Relaxed point defects in GeTeAl2 (I-42d)

Each is one defect in a periodic cell, named by the atoms that it adds and removes. Nearby atoms may have rearranged, and its site needn't be the most stable one. Unless it was free, the lattice is the bulk crystal's, which may come from another functional.

One interstitial H atom (Al24Ge12HTe12, charge +1), loosely relaxed in r2SCAN+rVV10:
49
Lattice="2.9817 -8.945 -5.962 2.9817 8.945 -5.962 8.945 -2.9817 5.962" pbc="T T T"
Ge 5.978 -2.965 -8.976
Te 9.043 -0.051 -8.887
Al 4.502 -4.209 -7.459
Al 7.45 -1.745 -7.45
Al 4.501 1.746 -7.452
Te 5.982 -5.977 -5.974
Ge 3.007 -2.98 -5.979
Ge 8.935 -2.993 -5.972
Te 5.981 0.004 -5.974
Ge 3.001 2.996 -5.99
Te 11.928 0.01 -5.935
Ge 3.185 8.78 -5.793
Al 7.715 -4.483 -4.47
Al 4.252 -1.495 -4.491
Al 10.152 -1.492 -4.481
Al 7.713 1.506 -4.48
Al 4.23 4.484 -4.496
Al 4.38 -7.469 -4.355
Al 13.55 -4.486 -4.421
Ge 3.022 -5.983 -2.982
Ge 8.964 -5.969 -2.992
Te 5.98 -2.983 -2.996
Te 11.902 -2.954 -2.974
Ge 3.032 0.029 -3.026
Ge 8.95 0.02 -2.996
Te 5.962 2.992 -2.998
Ge 8.977 5.875 -2.992
Al 10.319 -10.52 -1.649
Al 1.572 -1.262 -1.582
Al 7.484 -7.181 -1.48
Al 4.503 -4.714 -1.501
Al 10.446 -4.737 -1.496
Al 7.474 -1.24 -1.511
Al 4.501 1.237 -1.494
Al 10.459 1.24 -1.516
Al 7.441 4.712 -1.485
H 11.547 -10.722 -0.463
Ge 5.976 -5.958 -0.009
Te 3.008 -2.972 -0.007
Te 8.965 -2.984 -0.021
Ge 5.987 -0.014 -0.015
Te 8.944 2.976 -0.026
Al 10.718 -1.498 1.439
Al 10.758 -7.471 1.477
Al 7.272 -4.504 1.46
Al 4.784 -1.514 1.485
Al 7.202 1.496 1.467
Te 8.988 0.025 2.921
Te 8.996 -5.988 2.955

One interstitial H atom (Al24Ge12HTe12, charge -1), loosely relaxed in r2SCAN+rVV10:
49
Lattice="2.9817 -8.945 -5.962 2.9817 8.945 -5.962 8.945 -2.9817 5.962" pbc="T T T"
Ge 6.01 -2.953 -8.982
Ge 6.008 2.94 -8.914
Al 4.516 -4.225 -7.535
Al 7.428 -1.683 -7.429
Al 4.527 1.708 -7.418
Te 5.966 -5.955 -5.994
Ge 8.953 -2.958 -5.992
Ge 14.872 -2.942 -5.951
Ge 3.003 3.005 -6
Te 5.922 -0.043 -5.904
Al 4.235 -7.452 -4.473
Al 7.718 -4.464 -4.513
Al 13.658 -4.452 -4.469
Al 10.222 -1.443 -4.539
Al 7.69 1.457 -4.526
Al 4.249 4.504 -4.513
Al 3.869 -1.842 -4.17
H 2.977 -2.997 -3.223
Te 5.978 -8.934 -2.982
Ge 8.924 -5.97 -3.022
Te 6.004 -3.03 -2.971
Te 11.921 -2.952 -2.999
Ge 8.955 0.002 -3.015
Ge 2.945 0.068 -2.974
Te 5.972 2.994 -3.015
Al 10.42 -4.704 -1.567
Al 10.398 -10.619 -1.457
Al 7.496 -7.219 -1.464
Al 4.527 -4.765 -1.479
Al 1.457 -1.171 -1.474
Al 7.471 -1.239 -1.521
Al 10.444 1.248 -1.527
Al 4.491 1.251 -1.514
Al 7.454 4.75 -1.525
Ge 11.948 -5.954 -0.179
Ge 6.004 -5.975 0.027
Te 3.002 -2.961 -0.049
Te 8.957 -2.983 -0.021
Ge 5.976 -0.002 -0.028
Te 8.945 2.995 -0.025
Te 9.009 -8.866 0.055
Al 10.694 -1.462 1.449
Al 7.209 -4.452 1.496
Al 4.721 -1.479 1.476
Al 7.207 1.502 1.463
Al 11.003 -7.142 1.738
Te 8.947 0.006 2.94
Te 8.926 -5.897 3.006
Ge 5.981 -2.945 2.972

One interstitial H atom (Al64Ge32HTe32, atomic moments summing to 0.4 μB), relaxed in r2SCAN+rVV10:
129
Lattice="0 -11.9267 -11.9241 -11.9267 0 -11.9241 11.9267 0 -11.9241" pbc="T T T"
Ge -0.017 -8.965 -32.789
Al -1.499 -10.187 -31.288
Ge 2.979 -8.958 -29.812
Al -4.22 -10.443 -28.319
Al 1.743 -10.445 -28.321
Al -1.748 -7.452 -28.32
Te -0.003 -8.949 -26.836
Ge 2.983 -5.973 -26.826
Al -7.442 -10.693 -25.341
Al -1.49 -10.695 -25.341
Al 4.469 -10.692 -25.342
Al -4.476 -7.204 -25.341
Al 1.486 -7.207 -25.341
Al -1.487 -4.731 -25.337
Te -2.982 -8.948 -23.855
Te 2.98 -8.947 -23.852
Te 8.894 -8.941 -23.838
Ge -5.978 -5.982 -23.848
Ge -0.003 -5.971 -23.845
Ge 5.961 -5.958 -23.839
Ge 0.021 -0.19 -23.811
Al -10.76 -10.417 -22.434
Al -4.728 -10.44 -22.361
Al 1.234 -10.439 -22.361
Al 7.161 -10.436 -22.358
Al -7.211 -7.483 -22.367
Al -1.239 -7.463 -22.357
Al 4.721 -7.455 -22.358
Al -4.747 -4.494 -22.355
Al 1.228 -4.466 -22.368
Al -1.319 -1.567 -22.297
Te -8.954 -11.906 -20.884
Te 8.92 -11.923 -20.866
Ge -5.969 -8.958 -20.864
Ge 0.001 -8.95 -20.864
Ge 5.955 -8.937 -20.856
Te -2.982 -5.969 -20.87
Te 2.977 -5.955 -20.88
Ge -5.973 -2.995 -20.865
Ge 0.015 -2.994 -20.835
Al -7.455 -10.203 -19.375
Al -1.495 -10.187 -19.38
Al 4.465 -10.183 -19.379
Al -10.437 -7.73 -19.39
Al -4.476 -7.719 -19.381
Al 1.494 -7.705 -19.385
Al 7.461 -7.697 -19.383
Al -7.465 -4.238 -19.384
Al -1.496 -4.231 -19.365
Al 4.471 -4.213 -19.38
Al -4.483 -1.759 -19.375
Al 1.513 -1.722 -19.38
Te -5.942 -11.922 -17.871
Ge -2.989 -8.958 -17.887
Ge 2.987 -8.934 -17.89
Ge 8.934 -8.943 -17.88
Te -5.968 -5.975 -17.895
Te 0.002 -5.969 -17.888
Te 5.967 -5.956 -17.896
Ge -8.948 -2.995 -17.89
Ge -2.989 -2.989 -17.881
Ge 2.987 -2.974 -17.885
Te -0.004 -0.007 -17.889
Al -4.184 -10.448 -16.361
Al 1.747 -10.439 -16.425
Al -7.713 -7.464 -16.401
Al -1.752 -7.456 -16.413
Al 4.224 -7.444 -16.402
Al -10.18 -4.498 -16.411
Al -4.221 -4.49 -16.399
Al 1.752 -4.472 -16.403
Al 7.711 -4.467 -16.397
Al -7.705 -1.5 -16.41
Al -1.748 -1.497 -16.396
Al 4.227 -1.485 -16.398
Te 0.018 -8.934 -14.955
Ge 2.997 -11.914 -14.926
Te -5.966 -8.952 -14.913
Te 5.964 -8.946 -14.914
Ge -2.983 -5.976 -14.903
Ge 2.992 -5.954 -14.908
Ge 8.942 -5.96 -14.902
Te -5.964 -2.99 -14.918
Te -0.001 -2.989 -14.916
Te 5.98 -2.965 -14.907
Ge -2.985 -0.007 -14.902
Ge 2.978 -0.007 -14.902
Ge -2.902 -11.882 -14.831
Al -10.4 -1.282 -13.48
Al -4.494 -7.199 -13.423
Al 1.493 -7.206 -13.436
Al -7.452 -4.73 -13.418
Al -1.487 -4.736 -13.419
Al 4.484 -4.718 -13.422
Al -4.477 -1.246 -13.416
Al 1.485 -1.245 -13.417
Al 7.472 -1.212 -13.414
Al -1.392 -10.6 -13.318
H -0.13 -9.939 -12.065
Te 2.971 -8.96 -11.95
Ge -0.002 -5.986 -11.933
Te -8.937 -2.981 -11.925
Te -2.98 -2.989 -11.935
Te 2.973 -2.993 -11.933
Te 8.916 -3.004 -11.931
Ge -5.964 -0.011 -11.92
Ge -0.003 -0.007 -11.922
Ge 5.948 -0.013 -11.924
Al -1.239 -7.489 -10.456
Al -4.721 -4.471 -10.428
Al 1.225 -4.489 -10.442
Al -7.205 -1.482 -10.415
Al -1.238 -1.502 -10.436
Al 4.717 -1.51 -10.439
Te -2.973 -5.963 -8.951
Te 2.976 -5.981 -8.959
Te -2.98 -0.005 -8.952
Te 2.983 -0.003 -8.952
Ge -5.958 -2.979 -8.938
Ge -0.002 -2.994 -8.944
Al 1.495 -1.755 -7.463
Al -1.499 -4.216 -7.449
Al -4.469 -1.741 -7.448
Te -0.003 -5.978 -5.982
Te 0.004 -0.007 -5.981
Te 5.962 -0.003 -5.973
Ge -2.975 -2.964 -5.946
Al -1.746 -1.463 -4.455
Te 0 -3 -3.007
